Relaxed structures from a DFT study of the etch step (*O)SiF3 + PF3(g) → *OPF2 + SiF4(g) (PF3 breaking the last Si-O back bond; once the site has reacted with 2 HF) on α-cristobalite SiO2(101) with 4.9 single silanols per nm²

They can include metastable forms, forms that only their symmetry keeps from distorting, and reference structures, such as a clean host or a free molecule. Many lattices were held, and may come from another functional. Learned potentials proposed many of the starting structures, and made any amorphous part.

A slab (2 F, 17 H, 63 O, 1 P and 31 Si atoms), relaxed in r2SCAN+rVV10 with the first 40 atoms held:
114
Lattice="12.8567 0 0 -2.0524 12.6918 0 0 0 22.5" pbc="T T F"
H 7.08 2.814 6
H 3.353 5.987 6
H -0.375 9.16 6
H 8.755 12.333 6
H 1.73 0.184 6.474
H 10.859 3.357 6.474
H 7.132 6.53 6.474
H 3.405 9.703 6.474
O 5.86 1.102 7.332
O 2.133 4.275 7.332
O 11.262 7.448 7.332
O 7.535 10.621 7.332
Si 6.589 2.542 7.355
Si 2.862 5.715 7.355
Si -0.866 8.888 7.355
Si 8.264 12.061 7.355
Si 2.254 0.295 7.843
O 9.267 0.518 7.774
Si 11.383 3.467 7.843
O 5.539 3.691 7.774
Si 7.656 6.64 7.843
O 1.812 6.864 7.774
Si 3.929 9.813 7.843
O 10.941 10.037 7.774
O 0 2.816 7.898
O 9.129 5.989 7.898
O 5.402 9.162 7.898
O 1.675 12.335 7.898
Si 5.232 0.017 8.345
O 2.383 1.84 8.29
Si 1.505 3.19 8.345
O 11.512 5.013 8.29
Si 10.634 6.363 8.345
O 7.785 8.186 8.29
Si 6.907 9.536 8.345
O 4.058 11.358 8.29
O 7.806 2.577 8.414
O 4.078 5.75 8.414
O 0.351 8.923 8.414
O 9.481 12.096 8.414
Si 9.105 1.72 8.85
Si 10.777 11.237 8.848
O 10.409 2.671 8.87
Si 5.379 4.892 8.853
O 6.679 5.85 8.862
Si 1.65 8.065 8.854
O 2.953 9.022 8.864
O -0.774 12.19 8.864
O 1.547 3.886 9.799
O 10.657 7.044 9.807
O 6.941 10.158 9.828
O 5.27 0.595 9.857
O 5.207 4.295 10.342
O 10.538 10.666 10.337
O 8.914 1.13 10.361
O 1.455 7.493 10.352
H 5.371 11.996 10.924
O 0.172 2.203 11.208
Si 0.891 3.653 11.248
O 9.11 5.481 11.208
Si 9.957 6.859 11.243
Si 4.517 0.456 11.289
O 5.431 8.574 11.341
Si 6.211 9.985 11.26
O 1.639 11.747 11.291
O 5.15 11.205 11.434
O 3.516 1.722 11.472
O -0.17 4.829 11.569
O 8.98 8.101 11.569
Si 9.513 1.479 11.831
Si 5.684 4.535 11.874
Si 1.919 7.711 11.891
Si 11.048 10.879 11.858
O -0.371 10.175 12.046
O 10.966 0.835 12.062
O 9.613 3.062 12.081
O 7.163 3.939 12.134
O 3.381 7.087 12.143
O 5.778 6.11 12.203
O -1.597 12.445 12.198
Si 12.524 1.153 12.335
Si 8.698 4.379 12.327
O 2.021 9.28 12.268
O 2.04 3.71 12.384
O 11.115 6.818 12.374
Si 4.925 7.467 12.422
O 7.372 10.062 12.39
Si 1.15 10.636 12.361
O 5.532 0.59 12.537
Si 3.343 2.789 12.687
Si -0.423 5.947 12.719
Si 8.696 9.195 12.737
H 4.116 12.575 12.708
O 4.633 3.753 12.823
O 0.85 6.938 12.835
O 9.966 10.196 12.849
O 8.512 0.774 12.914
O -0.11 1.807 13.809
O 8.966 4.992 13.809
O 1.304 11.33 13.827
O 5.091 8.029 13.928
H 0.803 1.776 14.138
O 2.971 2.014 14.073
H 9.886 4.975 14.115
O -0.8 5.214 14.127
O 8.346 8.447 14.138
H 5.986 8.219 14.237
P 8.785 0.047 14.323
H 3.497 1.231 14.28
H -0.361 4.379 14.328
H 8.74 7.583 14.306
F 5.393 11.886 14.353
H 1.369 10.75 14.59
F 8.278 1.204 15.277

A slab (2 F, 17 H, 63 O, 1 P and 31 Si atoms), relaxed in r2SCAN+rVV10 with the first 40 atoms held:
114
Lattice="12.8567 0 0 -2.0524 12.6918 0 0 0 22.5" pbc="T T F"
H 7.08 2.814 6
H 3.353 5.987 6
H -0.375 9.16 6
H 8.755 12.333 6
H 1.73 0.184 6.474
H 10.859 3.357 6.474
H 7.132 6.53 6.474
H 3.405 9.703 6.474
O 5.86 1.102 7.332
O 2.133 4.275 7.332
O 11.262 7.448 7.332
O 7.535 10.621 7.332
Si 6.589 2.542 7.355
Si 2.862 5.715 7.355
Si -0.866 8.888 7.355
Si 8.264 12.061 7.355
Si 2.254 0.295 7.843
O 9.267 0.518 7.774
Si 11.383 3.467 7.843
O 5.539 3.691 7.774
Si 7.656 6.64 7.843
O 1.812 6.864 7.774
Si 3.929 9.813 7.843
O 10.941 10.037 7.774
O 0 2.816 7.898
O 9.129 5.989 7.898
O 5.402 9.162 7.898
O 1.675 12.335 7.898
Si 5.232 0.017 8.345
O 2.383 1.84 8.29
Si 1.505 3.19 8.345
O 11.512 5.013 8.29
Si 10.634 6.363 8.345
O 7.785 8.186 8.29
Si 6.907 9.536 8.345
O 4.058 11.358 8.29
O 7.806 2.577 8.414
O 4.078 5.75 8.414
O 0.351 8.923 8.414
O 9.481 12.096 8.414
Si 9.106 1.72 8.847
Si 10.777 11.237 8.847
O 10.409 2.674 8.867
Si 5.379 4.892 8.855
O 6.682 5.846 8.864
Si 1.651 8.066 8.853
O 2.955 9.019 8.866
O -0.774 12.189 8.867
O 5.257 0.629 9.841
O 1.544 3.859 9.812
O 10.664 7.026 9.815
O 6.909 10.168 9.827
O 5.201 4.3 10.349
O 10.54 10.656 10.334
O 8.934 1.153 10.36
O 1.449 7.502 10.355
O 0.155 2.165 11.224
O 9.147 5.425 11.219
Si 4.552 0.42 11.277
Si 0.894 3.606 11.259
Si 9.983 6.813 11.256
O 5.617 8.373 11.263
Si 6.235 9.877 11.263
O 1.719 11.689 11.299
O 3.463 1.608 11.507
O 5.092 10.994 11.494
O -0.158 4.786 11.593
O 8.995 8.04 11.594
Si 9.518 1.444 11.831
Si 5.688 4.451 11.888
Si 1.948 7.684 11.886
Si 11.064 10.848 11.851
O -0.345 10.155 12.016
O 10.954 0.779 12.103
O 9.636 3.017 12.149
O 7.181 3.857 12.096
O 3.424 7.07 12.076
O -1.594 12.411 12.213
Si 8.705 4.332 12.333
O 5.773 5.993 12.336
O 2.041 9.243 12.314
H 6.543 0.652 12.356
Si 12.517 1.113 12.355
O 2.052 3.649 12.391
O 11.149 6.785 12.38
Si 4.975 7.396 12.391
O 7.405 10.012 12.385
Si 1.172 10.604 12.361
H 4.702 11.07 12.372
O 5.597 0.524 12.508
Si 3.331 2.699 12.701
Si -0.39 5.915 12.734
Si 8.724 9.149 12.748
O 4.658 3.615 12.812
O 0.897 6.89 12.834
O 10.001 10.143 12.849
O 8.459 0.736 12.881
O -0.111 1.764 13.828
O 8.921 4.964 13.817
O 1.29 11.324 13.82
O 5.092 8.086 13.853
H 0.807 1.744 14.146
O 2.949 1.954 14.102
H 9.831 4.945 14.148
O -0.763 5.203 14.153
H 5.98 8.239 14.2
O 8.376 8.423 14.162
P 8.732 0.072 14.329
H 3.42 1.134 14.295
H 8.755 7.553 14.332
F 5.499 11.701 14.285
H -0.326 4.37 14.362
H 1.235 10.763 14.598
F 7.964 1.139 15.207

A slab (2 F, 17 H, 63 O, 1 P and 31 Si atoms), relaxed in r2SCAN+rVV10 with the first 40 atoms held:
114
Lattice="12.8567 0 0 -2.0524 12.6918 0 0 0 22.5" pbc="T T F"
H 7.08 2.814 6
H 3.353 5.987 6
H -0.375 9.16 6
H 8.755 12.333 6
H 1.73 0.184 6.474
H 10.859 3.357 6.474
H 7.132 6.53 6.474
H 3.405 9.703 6.474
O 5.86 1.102 7.332
O 2.133 4.275 7.332
O 11.262 7.448 7.332
O 7.535 10.621 7.332
Si 6.589 2.542 7.355
Si 2.862 5.715 7.355
Si -0.866 8.888 7.355
Si 8.264 12.061 7.355
Si 2.254 0.295 7.843
O 9.267 0.518 7.774
Si 11.383 3.467 7.843
O 5.539 3.691 7.774
Si 7.656 6.64 7.843
O 1.812 6.864 7.774
Si 3.929 9.813 7.843
O 10.941 10.037 7.774
O 0 2.816 7.898
O 9.129 5.989 7.898
O 5.402 9.162 7.898
O 1.675 12.335 7.898
Si 5.232 0.017 8.345
O 2.383 1.84 8.29
Si 1.505 3.19 8.345
O 11.512 5.013 8.29
Si 10.634 6.363 8.345
O 7.785 8.186 8.29
Si 6.907 9.536 8.345
O 4.058 11.358 8.29
O 7.806 2.577 8.414
O 4.078 5.75 8.414
O 0.351 8.923 8.414
O 9.481 12.096 8.414
Si 9.106 1.721 8.848
Si 10.777 11.237 8.85
O 10.409 2.672 8.87
Si 5.378 4.892 8.852
O 6.679 5.849 8.862
Si 1.65 8.064 8.855
O 2.953 9.022 8.864
O -0.774 12.189 8.865
O 1.549 3.879 9.802
O 10.668 7.046 9.805
O 6.937 10.155 9.832
O 5.263 0.596 9.856
O 5.206 4.292 10.34
O 10.529 10.671 10.339
O 8.92 1.139 10.361
O 1.456 7.492 10.353
H 5.44 12.011 10.979
O 0.183 2.187 11.213
O 9.103 5.483 11.186
Si 9.961 6.854 11.236
Si 4.513 0.438 11.286
Si 0.897 3.64 11.251
O 5.411 8.579 11.338
Si 6.219 9.975 11.27
O 1.624 11.735 11.276
O 3.529 1.709 11.498
O 5.178 11.215 11.464
O -0.168 4.813 11.574
O 8.986 8.096 11.558
Si 9.517 1.5 11.83
Si 5.686 4.534 11.871
Si 1.912 7.706 11.895
Si 11.034 10.872 11.863
O -0.385 10.163 12.04
O 10.96 0.845 12.066
O 9.625 3.083 12.083
O 7.166 3.939 12.13
O 5.776 6.111 12.194
O 3.375 7.085 12.154
O -1.612 12.435 12.218
Si 12.519 1.15 12.347
Si 8.699 4.393 12.318
O 2.01 9.276 12.272
O 2.049 3.702 12.386
O 11.113 6.8 12.371
Si 4.921 7.465 12.42
O 7.372 10.028 12.403
Si 1.133 10.63 12.352
O 5.545 0.514 12.529
H 4.129 12.477 12.592
Si 3.35 2.787 12.701
Si -0.425 5.931 12.722
Si 8.7 9.169 12.744
O 4.643 3.75 12.827
O 0.843 6.929 12.834
O 8.473 0.802 12.879
O 9.962 10.178 12.857
O -0.109 1.817 13.813
O 8.957 5.034 13.79
O 1.282 11.339 13.813
O 5.104 8.024 13.926
H 0.802 1.779 14.146
O 2.989 2.019 14.093
H 9.864 4.97 14.129
O -0.796 5.198 14.13
O 8.364 8.393 14.132
H 6.006 8.182 14.233
H 3.496 1.22 14.285
H -0.386 4.344 14.312
H 8.732 7.51 14.261
P 8.358 0.52 14.444
H 1.258 10.77 14.586
F 7.74 12.597 14.722
F 8.686 1.977 14.991

A slab (2 F, 17 H, 63 O, 1 P and 31 Si atoms), relaxed in r2SCAN+rVV10 with the first 40 atoms held:
114
Lattice="12.8567 0 0 -2.0524 12.6918 0 0 0 22.5" pbc="T T F"
H 7.08 2.814 6
H 3.353 5.987 6
H -0.375 9.16 6
H 8.755 12.333 6
H 1.73 0.184 6.474
H 10.859 3.357 6.474
H 7.132 6.53 6.474
H 3.405 9.703 6.474
O 5.86 1.102 7.332
O 2.133 4.275 7.332
O 11.262 7.448 7.332
O 7.535 10.621 7.332
Si 6.589 2.542 7.355
Si 2.862 5.715 7.355
Si -0.866 8.888 7.355
Si 8.264 12.061 7.355
Si 2.254 0.294 7.843
O 9.266 0.518 7.774
Si 11.383 3.467 7.843
O 5.539 3.691 7.774
Si 7.656 6.64 7.843
O 1.812 6.864 7.774
Si 3.929 9.813 7.843
O 10.942 10.037 7.774
O 0 2.816 7.898
O 9.129 5.989 7.898
O 5.402 9.162 7.898
O 1.675 12.335 7.898
Si 5.232 0.017 8.345
O 2.383 1.84 8.29
Si 1.505 3.19 8.345
O 11.512 5.013 8.29
Si 10.634 6.363 8.345
O 7.785 8.186 8.29
Si 6.907 9.536 8.345
O 4.058 11.358 8.29
O 7.806 2.577 8.414
O 4.078 5.75 8.414
O 0.351 8.923 8.414
O 9.48 12.096 8.414
Si 10.777 11.238 8.848
Si 9.105 1.719 8.85
O 10.409 2.67 8.871
Si 5.379 4.893 8.853
O 6.679 5.85 8.862
Si 1.651 8.066 8.853
O 2.954 9.022 8.866
O -0.774 12.19 8.865
O 1.546 3.886 9.8
O 10.655 7.045 9.807
O 6.943 10.161 9.827
O 5.273 0.598 9.855
O 5.209 4.295 10.342
O 10.538 10.663 10.336
O 8.914 1.125 10.36
O 1.457 7.496 10.352
H 5.374 12.001 10.913
O 0.162 2.214 11.214
O 9.107 5.491 11.219
Si 9.957 6.867 11.246
Si 4.519 0.463 11.287
Si 0.891 3.659 11.25
O 5.434 8.583 11.344
Si 6.214 9.992 11.26
O 1.636 11.757 11.288
O 5.155 11.214 11.431
O 3.521 1.731 11.47
O -0.162 4.843 11.572
O 8.984 8.112 11.573
Si 9.513 1.48 11.829
Si 5.685 4.538 11.874
Si 1.925 7.72 11.889
Si 11.051 10.883 11.854
O -0.369 10.179 12.045
O 10.963 0.834 12.066
O 9.613 3.065 12.066
O 7.163 3.941 12.138
O 3.385 7.094 12.145
O 5.78 6.115 12.197
O -1.594 12.451 12.183
Si 12.522 1.154 12.336
Si 8.699 4.379 12.329
O 2.029 9.291 12.259
O 2.04 3.711 12.387
O 11.117 6.826 12.375
Si 4.93 7.471 12.422
O 7.375 10.073 12.389
Si 1.152 10.643 12.356
O 5.533 0.592 12.536
Si 3.345 2.794 12.688
Si -0.417 5.961 12.721
Si 8.699 9.207 12.739
H 4.123 12.579 12.697
O 4.633 3.762 12.825
O 0.853 6.954 12.836
O 8.509 0.785 12.917
O 9.97 10.206 12.851
O -0.11 1.793 13.815
O 8.971 4.972 13.818
O 1.307 11.333 13.825
O 5.099 8.029 13.93
H 0.805 1.765 14.139
O 2.978 2.015 14.072
H 9.893 4.965 14.117
O -0.793 5.235 14.132
O 8.341 8.466 14.142
H 5.996 8.215 14.238
P 8.777 0.061 14.327
H 3.507 1.233 14.276
H 8.768 7.625 14.339
H -0.326 4.423 14.36
F 5.393 11.889 14.351
H 1.389 10.749 14.583
F 8.253 1.214 15.277
